Relaxed crystal structures

Au2HgAsP (Cmc21), relaxed in r2SCAN+rVV10:
{"group": "Cmc2_1", "cell": {"a": 3.357, "b": 11.543, "c": 11.524}, "sites": [["Au", "4a", 0, 0.0071, 0], ["Au", "4a", 0, 0.2287, 0.2432], ["P", "4a", 0, 0.2025, 0.0444], ["As", "4a", 0, 0.1988, 0.4527], ["Hg", "4a", 0, 0.4835, 0.2505]]}

Ag2HgAsP (Cmc21), relaxed in r2SCAN:
{"group": "Cmc2_1", "cell": {"a": 3.381, "b": 11.809, "c": 11.795}, "sites": [["Ag", "4a", 0, 0.0074, 0], ["Ag", "4a", 0, 0.2354, 0.2429], ["P", "4a", 0, 0.2061, 0.0422], ["As", "4a", 0, 0.1991, 0.4518], ["Hg", "4a", 0, 0.4865, 0.2448]]}

NiHg4As4P6 (F-43m), relaxed in r2SCAN+rVV10:
{"group": "F-43m", "cell": {"a": 10.829}, "sites": [["Ni", "4c", 0.25, 0.25, 0.25], ["As", "16e", 0.1292, 0.1292, 0.1292], ["P", "24f", 0.2415, 0, 0], ["Hg", "16e", 0.6512, 0.6512, 0.6512]]}

HgMoAsPSe2 (P3m1), relaxed in r2SCAN+rVV10:
{"group": "P3m1", "cell": {"a": 3.349, "c": 13.84}, "sites": [["Hg", "1a", 0, 0, 0], ["P", "1b", "1/3", "2/3", 0.2083], ["As", "1c", "2/3", "1/3", 0.3039], ["Se", "1b", "1/3", "2/3", 0.5406], ["Mo", "1c", "2/3", "1/3", 0.6594], ["Se", "1b", "1/3", "2/3", 0.7782]]}

HgMoAsPSe2 (P3m1), no spin, relaxed in r2SCAN+rVV10:
{"group": "P3m1", "cell": {"a": 3.35, "c": 13.88}, "sites": [["Hg", "1a", 0, 0, 0], ["P", "1b", "1/3", "2/3", 0.2077], ["As", "1c", "2/3", "1/3", 0.303], ["Se", "1b", "1/3", "2/3", 0.5387], ["Mo", "1a", 0, 0, 0.6569], ["Se", "1b", "1/3", "2/3", 0.7755]]}

HgWAsPSe2 (P3m1), relaxed in r2SCAN+rVV10:
{"group": "P3m1", "cell": {"a": 3.343, "c": 13.933}, "sites": [["Hg", "1a", 0, 0, 0], ["P", "1b", "1/3", "2/3", 0.2068], ["As", "1c", "2/3", "1/3", 0.3019], ["Se", "1b", "1/3", "2/3", 0.5386], ["W", "1c", "2/3", "1/3", 0.6572], ["Se", "1b", "1/3", "2/3", 0.7757]]}

HgMoAs2Se2 (P3m1), relaxed in r2SCAN+rVV10:
{"group": "P3m1", "cell": {"a": 3.401, "c": 13.938}, "sites": [["Hg", "1a", 0, 0, 0], ["As", "1b", "1/3", "2/3", 0.215], ["As", "1c", "2/3", "1/3", 0.3168], ["Se", "1b", "1/3", "2/3", 0.5491], ["Mo", "1c", "2/3", "1/3", 0.6659], ["Se", "1b", "1/3", "2/3", 0.7827]]}

HgAsP (I212121), relaxed in r2SCAN+rVV10:
{"group": "I2_12_12_1", "cell": {"a": 7.499, "b": 8.128, "c": 4.655}, "sites": [["As", "4a", 0.0548, 0, 0.25], ["P", "4b", 0.25, 0.8303, 0], ["Hg", "4c", 0, 0.25, 0.8638]]}

HgAsP3 (P3m1), relaxed in r2SCAN+rVV10:
{"group": "P3m1", "cell": {"a": 3.345, "c": 12.021}, "sites": [["Hg", "1a", 0, 0, 0], ["P", "1b", "1/3", "2/3", 0.2548], ["As", "1c", "2/3", "1/3", 0.3649], ["P", "1b", "1/3", "2/3", 0.6455], ["P", "1c", "2/3", "1/3", 0.7462]]}

Hg2Mo2As3PSe4 (Pm), relaxed in r2SCAN+rVV10:
{"group": "Pm", "cell": {"a": 5.843, "b": 3.374, "c": 13.901, "beta": 89.99}, "sites": [["Hg", "1a", 0, 0, 0], ["Hg", "1b", 0.4919, 0.5, 0.0029], ["P", "1a", 0.331, 0, 0.2192], ["As", "1b", 0.8286, 0.5, 0.2081], ["As", "1a", 0.6611, 0, 0.3123], ["As", "1b", 0.1651, 0.5, 0.3123], ["Se", "1a", 0.3298, 0, 0.5467], ["Se", "1b", 0.8299, 0.5, 0.5466], ["Mo", "1a", 0.6632, 0, 0.6643], ["Mo", "1b", 0.1631, 0.5, 0.6644], ["Se", "1a", 0.3299, 0, 0.7821], ["Se", "1b", 0.8297, 0.5, 0.7821]]}
